Relaxed surfaces of ZnTiO3 (R-3)

Miller indices refer to the conventional cell with roughly a = 5.1 Å, c = 14.1 Å. A slab's termination, or an adsorbate's site, needn't be the most stable one. Unless it was free, the lattice is the bulk crystal's, which may come from another functional.

A (01-12) slab (18 O, 6 Ti and 6 Zn atoms), relaxed in r2SCAN+rVV10:
30
Lattice="5.0615 0 0 0 5.4532 0 0 0 24.5049" pbc="T T F"
O 4.359 3.133 7.377
O 3.45 0.472 7.534
Zn 2.695 4.023 7.817
Ti 4.874 1.503 7.938
O 1.055 5.37 8.372
O 1.599 2.472 8.525
Ti 2.432 0.981 9.252
Zn 0.075 3.944 9.314
O 4.194 1.729 9.654
O 3.27 4.53 9.795
O 1.8 0.863 11.014
O 0.854 3.658 11.161
Zn 0.001 1.656 11.465
Ti 2.539 4.413 11.481
O 3.52 2.998 12.211
O 4.073 0.106 12.294
Zn 2.53 1.449 13.04
Ti 5.054 4.145 13.024
O 1.677 4.9 13.344
O 0.731 2.241 13.49
O 4.322 4.027 14.71
O 3.398 1.376 14.851
Zn 2.455 4.614 15.191
Ti 0.098 2.123 15.253
O 0.932 0.632 15.98
O 1.476 3.188 16.132
Ti 2.718 1.601 16.567
Zn 4.897 4.535 16.687
O 4.142 2.633 16.971
O 3.233 5.424 17.128

A (01-12) slab (30 O, 10 Ti and 10 Zn atoms), relaxed in r2SCAN+rVV10 with the first 20 atoms held:
50
Lattice="5.0615 0 0 0 5.4532 0 0 0 31.9066" pbc="T T F"
O 4.082 0.094 12.297
Ti 0 4.131 13.024
Zn 2.531 1.479 13.071
O 1.678 4.899 13.32
O 0.699 2.219 13.454
O 4.362 3.99 14.752
O 3.383 1.31 14.886
Zn 2.531 4.73 15.135
Ti 0 2.078 15.182
O 0.979 0.661 15.908
O 1.551 3.199 15.998
Ti 2.531 1.782 16.725
Zn 0 4.583 16.772
O 4.209 2.55 17.021
O 3.23 5.323 17.155
O 1.832 1.641 18.453
O 0.852 4.414 18.587
Zn 0 2.381 18.836
Ti 2.531 5.182 18.883
O 3.51 3.765 19.609
O 4.364 3.135 7.374
O 3.454 0.474 7.529
Zn 2.701 4.027 7.815
Ti 4.877 1.504 7.934
O 1.058 5.373 8.371
O 1.603 2.476 8.522
Ti 2.435 0.985 9.249
Zn 0.08 3.942 9.312
O 4.199 1.731 9.651
O 3.277 4.532 9.792
O 1.809 0.866 11.009
O 0.854 3.659 11.162
Zn 0.002 1.642 11.457
Ti 2.54 4.421 11.477
O 3.512 3 12.22
O 4.08 0.859 19.687
Zn 2.528 2.217 20.45
Ti 5.052 4.892 20.429
O 1.677 0.201 20.745
O 0.722 2.994 20.897
O 4.316 4.781 22.115
O 3.393 2.128 22.255
Zn 2.45 5.371 22.595
Ti 0.095 2.875 22.658
O 0.927 1.383 23.385
O 1.473 3.94 23.535
Ti 2.715 2.355 23.972
Zn 4.891 5.286 24.091
O 4.139 3.386 24.377
O 3.228 0.724 24.533
